Relaxed point defects in Hf3BN2 (Immm)

Each is one defect in a periodic cell, named by the atoms that it adds and removes. Nearby atoms may have rearranged, and its site needn't be the most stable one. Unless it was free, the lattice is the bulk crystal's, which may come from another functional.

One interstitial He atom (B12HeHf36N24), relaxed in LDA with the lattice free:
73
Lattice="0 9.0941 -0.0023 0 -4.5446 -9.6947 -9.7095 4.5471 -0.0011" pbc="T T T"
Hf -1.617 -2.219 -8.141
N -8.084 -0.004 -8.103
N -4.857 -0.005 -8.104
N -1.617 -0.001 -8.109
Hf -4.859 2.262 -8.051
Hf -1.617 2.264 -8.055
N -8.086 4.542 -8.105
N -4.859 4.543 -8.104
N -1.617 4.526 -8.123
Hf -8.084 6.809 -8.052
Hf -4.859 6.821 -8.051
Hf -8.085 2.274 -8.05
Hf -6.462 -0.006 -6.507
Hf -3.242 -0.012 -6.505
N -6.467 2.266 -6.45
N -3.239 2.27 -6.453
Hf -9.702 4.535 -6.506
Hf -6.481 4.541 -6.508
Hf -3.3 4.496 -6.505
He -1.617 5.905 -6.541
N -9.704 6.817 -6.454
N -6.476 6.814 -6.452
Hf -9.643 9.043 -6.506
N -9.583 2.298 -6.44
N -3.36 6.845 -6.442
Hf -8.075 2.271 -4.858
Hf -4.868 6.818 -4.859
B -8.079 9.085 -4.85
B -1.617 -0.004 -4.846
Hf -4.86 2.264 -4.846
Hf -1.617 2.269 -4.849
B -8.086 4.547 -4.849
B -4.864 4.538 -4.849
B -1.617 4.527 -4.836
Hf -8.083 6.811 -4.847
Hf -1.617 6.845 -4.775
B -4.857 9.094 -4.85
N -3.239 2.269 -3.253
N -9.705 6.816 -3.254
N -6.472 6.816 -3.25
N -3.226 6.816 -3.256
N -0.007 6.816 -3.256
N -6.471 2.269 -3.249
Hf -6.476 4.542 -3.187
Hf -3.239 4.535 -3.198
Hf -9.707 4.55 -3.191
Hf -9.704 9.082 -3.2
Hf -6.467 9.089 -3.188
Hf -3.237 9.097 -3.192
Hf -4.859 2.266 -1.665
Hf -1.617 2.278 -1.669
Hf -8.084 6.813 -1.666
Hf -4.852 6.817 -1.662
Hf -8.091 11.364 -1.663
N -8.091 4.542 -1.605
N -4.854 4.544 -1.608
N -1.617 4.548 -1.612
Hf -1.617 6.814 -1.642
N -8.089 9.091 -1.609
N -4.852 9.089 -1.606
N -1.617 9.094 -1.6
B -3.239 2.275 -0.017
Hf -6.475 4.54 -0.007
Hf -3.247 4.547 -0.019
B -9.704 6.822 -0.018
B -6.469 6.812 -0.011
B -3.237 6.815 -0.006
Hf -9.696 9.094 -0.02
Hf -6.468 9.087 -0.008
Hf -3.231 9.089 -0.01
Hf -0.003 9.089 -0.01
B -9.706 11.362 -0.007
B -6.474 11.359 -0.012
